Relaxed structures from a DFT study of the aqueous cleavage of the Si-O bond of Si(OH)3-OSiH3 (a cluster model of SiO2) by F⁻; 2 further explicit waters

They can include metastable forms and fragments. Learned potentials proposed many of the starting structures.

The reactants' complex (1 F, 10 H, 6 O and 2 Si atoms, charge -1, singlet), relaxed in B3LYP-D4 in a continuum of water:
19
pbc="F F F"
O -1.308 -0.4 -0.582
Si 0.326 -0.452 -0.455
O 0.792 -0.704 1.091
O 1.029 0.893 -1.069
O 0.834 -1.698 -1.367
Si 0.403 -3.084 -2.14
F 0.023 1.28 2.516
O -2.324 1.121 1.425
O 1.016 2.897 0.756
H -1.776 0.159 0.095
H 0.535 0.027 1.732
H 1.076 1.68 -0.462
H 1.61 -3.625 -2.806
H -0.115 -4.075 -1.165
H -0.642 -2.801 -3.153
H -1.46 1.252 1.909
H -2.592 2.006 1.135
H 1.904 3.176 1.027
H 0.668 2.345 1.514

The products' complex (1 F, 10 H, 6 O and 2 Si atoms, charge -1, singlet), relaxed in B3LYP-D4 in a continuum of water:
19
pbc="F F F"
O 1.007 -1.793 -1.806
Si 1.612 -0.282 -1.731
O 1.895 0.205 -0.213
O 0.74 0.793 -2.593
O -0.333 0.33 1.041
Si -0.555 0.809 2.569
F 3.031 -0.357 -2.488
O -0.887 -2.056 0.076
O -1.312 1.592 -1.056
H 0.299 -2.003 -1.133
H 1.054 0.286 0.37
H -2.15 1.172 -1.298
H -1.422 2.023 2.664
H -1.209 -0.245 3.404
H 0.732 1.151 3.249
H -0.726 -1.173 0.533
H -0.689 -2.73 0.742
H -1.02 1.132 -0.209
H -0.066 1.146 -2.122

An intermediate (1 F, 10 H, 6 O and 2 Si atoms, charge -1, singlet), relaxed in B3LYP-D4 in a continuum of water:
19
pbc="F F F"
O -1.12 -0.605 1.651
Si -0.45 0.769 0.954
O -1.018 1.297 -0.55
O 0.74 1.664 1.738
O 0.763 -0.219 0.18
Si 2.283 0.118 -0.319
F -1.688 1.756 1.737
O -0.157 -2.574 -0.842
O -1.411 -0.635 -2.518
H -1.906 -0.406 2.179
H -1.774 1.897 -0.474
H 0.385 2.385 2.276
H 3.261 0.098 0.8
H 2.682 -0.931 -1.293
H 2.373 1.44 -0.993
H 0.166 -1.761 -0.379
H -0.798 -2.966 -0.232
H -1.285 0.086 -1.86
H -1.044 -1.417 -2.056
